Relaxed structures from a DFT study of acetone adsorbed on amorphous SiO2 with 4.1 F per nm²

They can include metastable forms and reference structures, such as a clean host or a free molecule. Learned potentials proposed many of the starting structures, and made any amorphous part.

A slab (C3F6H12O55Si29), relaxed in r2SCAN+rVV10 with the first 34 atoms held:
105
Lattice="12.0481 0 0 -0.1842 12.0409 0 0 0 31" pbc="T T F"
H 6.495 8.504 5
H 1.397 2.37 5.221
H 5.891 4.253 5.189
H 11.44 11.547 5.236
O 0.269 11.591 5.618
O 0.771 2.226 5.933
O 8.161 3.645 6.092
H 10.633 4.226 6.212
Si 6.606 3.958 6.436
Si 6.571 8.685 6.449
Si 0.771 0.764 6.654
O 7.192 10.182 6.744
H 2.94 4.14 6.884
Si 9.444 3.98 7.027
O 5.941 2.668 7.147
O 7.549 7.546 7.092
O 5.076 8.57 7.086
O 2.237 0.405 7.21
O 6.488 5.182 7.481
O 9.145 0.083 7.704
O 11.695 0.874 7.784
O 9.067 5.368 7.81
O 3.884 10.753 7.875
O 9.703 2.679 7.951
Si 7.654 6.183 7.968
Si 7.948 10.878 8
Si 3.326 0.06 8.346
Si 10.2 1.178 8.301
Si 4.285 9.267 8.312
O 8.806 9.659 8.647
O 2.967 8.441 8.835
O 6.863 11.426 9.101
O 5.329 9.28 9.562
O 2.308 11.819 9.685
Si 3.018 4.292 8.328
O 2.997 5.888 8.475
O 4.47 1.167 8.65
Si 5.363 2.516 8.671
O 4.392 3.759 8.982
O 1.804 3.578 9.135
O 7.297 6.446 9.521
Si 2.84 7.025 9.575
O 6.571 2.634 9.762
O 10.341 1.093 9.901
Si 9.172 9.466 10.221
O 1.394 6.806 10.285
O 11.692 3.324 10.506
O 10.661 9.969 10.503
Si 1.26 3.311 10.636
O 4.116 7.042 10.591
O 9.039 3.184 10.74
O 8.99 7.951 10.738
Si 7.097 11.492 10.709
Si 10.448 2.376 10.892
Si 4.965 8.402 10.922
Si 7.61 2.442 10.982
Si 7.652 7.069 10.959
Si 1.973 0.282 11.123
O 7.946 0.864 11.073
O 8.147 10.347 11.097
O 1.827 1.903 11.204
O 0.296 11.773 11.301
O 6.393 7.936 11.527
O 1.676 4.567 11.618
Si 1.158 6.112 11.734
O 5.846 11.338 11.729
H 5.007 4.794 11.812
Si 11.417 10.571 11.792
O 4.457 2.312 11.875
O 4 9.264 11.886
O 7.98 5.917 12.04
O 11.691 6.116 12.339
O 0.253 9.33 12.336
O 2.678 11.59 12.267
O 10.74 1.832 12.376
O 7.198 2.813 12.512
O 1.924 7.148 12.742
C 4.207 3.065 12.799
C 4.657 4.498 12.799
O 10.387 11.235 12.873
Si 3.341 10.284 12.962
H 3.858 5.162 13.135
Si 10.329 0.7 13.442
Si 1.147 8.458 13.367
Si 5.894 11.379 13.367
H 5.47 4.606 13.521
Si 8.559 5.66 13.509
F 9.243 4.24 13.566
Si 7.454 1.893 13.831
O 6.26 0.819 13.948
O 8.819 1.033 13.893
Si 11.297 6.492 13.886
O 9.701 6.715 13.941
O 2.286 9.467 13.896
F 7.08 10.465 13.852
O 4.514 10.796 13.937
H 3.3 1.533 13.999
C 3.449 2.609 14.013
H 2.479 3.115 14.036
O 0.067 7.8 14.395
F 7.393 5.712 14.55
F 11.26 0.859 14.699
F 11.697 5.285 14.812
H 3.976 2.905 14.923
F 7.35 2.845 15.073

A slab (C3F6H12O55Si29), relaxed in r2SCAN+rVV10 with the first 34 atoms held:
105
Lattice="12.0481 0 0 -0.1842 12.0409 0 0 0 31" pbc="T T F"
H 6.495 8.504 5
H 1.397 2.37 5.221
H 5.891 4.253 5.189
H 11.44 11.547 5.236
O 0.269 11.591 5.618
O 0.771 2.226 5.933
O 8.161 3.645 6.092
H 10.633 4.226 6.212
Si 6.606 3.958 6.436
Si 6.571 8.685 6.449
Si 0.771 0.764 6.654
O 7.192 10.182 6.744
H 2.94 4.14 6.884
Si 9.444 3.98 7.027
O 5.941 2.668 7.147
O 7.549 7.546 7.092
O 5.076 8.57 7.086
O 2.237 0.405 7.21
O 6.488 5.182 7.481
O 9.145 0.083 7.704
O 11.695 0.874 7.784
O 9.067 5.368 7.81
O 3.884 10.753 7.875
O 9.703 2.679 7.951
Si 7.654 6.183 7.968
Si 7.948 10.878 8
Si 3.326 0.06 8.346
Si 10.2 1.178 8.301
Si 4.285 9.267 8.312
O 8.806 9.659 8.647
O 2.967 8.441 8.835
O 6.863 11.426 9.101
O 5.329 9.28 9.562
O 2.308 11.819 9.685
Si 3.015 4.302 8.329
O 3.025 5.895 8.473
O 4.47 1.163 8.659
Si 5.357 2.514 8.659
O 4.379 3.744 8.991
O 1.799 3.603 9.144
O 7.322 6.449 9.523
Si 2.857 7.028 9.581
O 6.534 2.622 9.781
O 10.342 1.1 9.903
Si 9.191 9.481 10.218
O 1.401 6.796 10.27
O 11.728 3.284 10.54
O 10.669 10.032 10.484
O 4.128 7.041 10.6
Si 1.297 3.318 10.658
O 9.027 7.963 10.733
Si 7.107 11.49 10.709
O 9.04 3.187 10.757
Si 10.452 2.372 10.908
Si 4.967 8.41 10.94
Si 7.608 2.443 10.975
Si 7.669 7.102 10.951
Si 2.002 0.295 11.134
O 7.955 0.87 11.058
O 8.164 10.356 11.099
O 1.96 1.931 11.206
O 0.311 11.831 11.339
O 6.435 8.006 11.483
O 1.688 4.582 11.633
Si 1.154 6.124 11.726
O 5.858 11.348 11.733
O 3.95 9.325 11.8
Si 11.41 10.622 11.79
O 7.964 5.952 12.045
O 11.682 6.119 12.325
O 0.227 9.365 12.326
O 2.724 11.635 12.279
O 10.719 1.845 12.401
O 7.088 2.811 12.471
H 4.933 5.162 12.609
O 1.899 7.179 12.724
O 10.361 11.266 12.866
Si 3.349 10.283 12.951
Si 1.126 8.489 13.348
Si 5.897 11.367 13.374
Si 10.266 0.718 13.454
H 3.524 4.586 13.543
Si 8.528 5.687 13.517
F 9.171 4.246 13.569
C 4.498 5.077 13.603
O 4.762 7.443 13.705
Si 7.369 1.914 13.808
O 6.188 0.828 13.931
O 8.744 1.067 13.854
Si 11.292 6.503 13.871
O 9.697 6.715 13.943
O 2.261 9.5 13.875
F 7.122 10.515 13.867
O 4.535 10.745 13.932
H 5.131 4.444 14.23
C 4.364 6.43 14.245
O 0.051 7.821 14.376
F 7.378 5.761 14.572
F 11.145 0.865 14.748
F 11.711 5.304 14.801
F 7.271 2.875 15.042
H 2.722 6.008 15.554
C 3.714 6.468 15.6
H 3.638 7.492 15.956
H 4.298 5.872 16.306

A slab (C3F6H12O55Si29), relaxed in r2SCAN+rVV10 with the first 34 atoms held:
105
Lattice="12.0481 0 0 -0.1842 12.0409 0 0 0 31" pbc="T T F"
H 6.495 8.504 5
H 1.397 2.37 5.221
H 5.891 4.253 5.189
H 11.44 11.547 5.236
O 0.269 11.591 5.618
O 0.771 2.226 5.933
O 8.161 3.645 6.092
H 10.633 4.226 6.212
Si 6.606 3.958 6.436
Si 6.571 8.685 6.449
Si 0.771 0.764 6.654
O 7.192 10.182 6.744
H 2.94 4.14 6.884
Si 9.444 3.98 7.027
O 5.941 2.668 7.147
O 7.549 7.546 7.092
O 5.076 8.57 7.086
O 2.237 0.405 7.21
O 6.488 5.182 7.481
O 9.145 0.083 7.704
O 11.695 0.874 7.784
O 9.067 5.368 7.81
O 3.884 10.753 7.875
O 9.703 2.679 7.951
Si 7.654 6.183 7.968
Si 7.948 10.878 8
Si 3.326 0.06 8.346
Si 10.2 1.178 8.301
Si 4.285 9.267 8.312
O 8.806 9.659 8.647
O 2.967 8.441 8.835
O 6.863 11.426 9.101
O 5.329 9.28 9.562
O 2.308 11.819 9.685
Si 3.015 4.303 8.329
O 3.024 5.895 8.474
O 4.47 1.164 8.659
Si 5.357 2.514 8.659
O 4.379 3.744 8.991
O 1.798 3.605 9.143
O 7.321 6.449 9.522
Si 2.857 7.029 9.582
O 6.533 2.623 9.782
O 10.342 1.101 9.903
Si 9.192 9.481 10.218
O 1.401 6.798 10.273
O 11.727 3.286 10.541
O 10.67 10.031 10.482
O 4.127 7.042 10.601
Si 1.296 3.32 10.658
O 9.027 7.963 10.733
Si 7.108 11.49 10.708
O 9.04 3.188 10.757
Si 10.453 2.373 10.908
Si 7.668 7.104 10.95
Si 4.964 8.412 10.942
Si 7.609 2.443 10.975
Si 2.001 0.297 11.133
O 7.955 0.87 11.057
O 8.166 10.357 11.098
O 1.958 1.933 11.204
O 0.31 11.832 11.336
O 6.435 8.009 11.481
O 1.688 4.583 11.632
Si 1.156 6.125 11.729
O 5.86 11.348 11.734
O 3.946 9.335 11.792
Si 11.412 10.62 11.788
O 7.963 5.953 12.044
O 11.684 6.118 12.329
O 0.23 9.364 12.323
O 2.722 11.642 12.281
O 10.72 1.844 12.4
O 7.091 2.809 12.472
H 4.856 5.171 12.546
O 1.901 7.178 12.729
Si 3.347 10.288 12.948
O 10.365 11.264 12.865
Si 1.128 8.49 13.348
Si 5.897 11.366 13.375
Si 10.27 0.716 13.453
Si 8.533 5.684 13.512
F 9.177 4.244 13.563
H 3.491 4.67 13.573
C 4.502 5.085 13.572
O 4.768 7.452 13.663
Si 7.374 1.911 13.808
O 6.192 0.827 13.933
O 8.747 1.062 13.853
Si 11.293 6.505 13.874
O 9.697 6.714 13.944
O 2.261 9.503 13.874
F 7.12 10.512 13.869
O 4.534 10.746 13.93
H 5.127 4.389 14.135
C 4.494 6.425 14.252
O 0.049 7.825 14.376
F 7.378 5.75 14.567
F 11.149 0.864 14.746
F 11.708 5.308 14.808
F 7.279 2.873 15.043
C 4.125 6.432 15.709
H 3.196 5.882 15.872
H 4.034 7.452 16.074
H 4.901 5.907 16.273
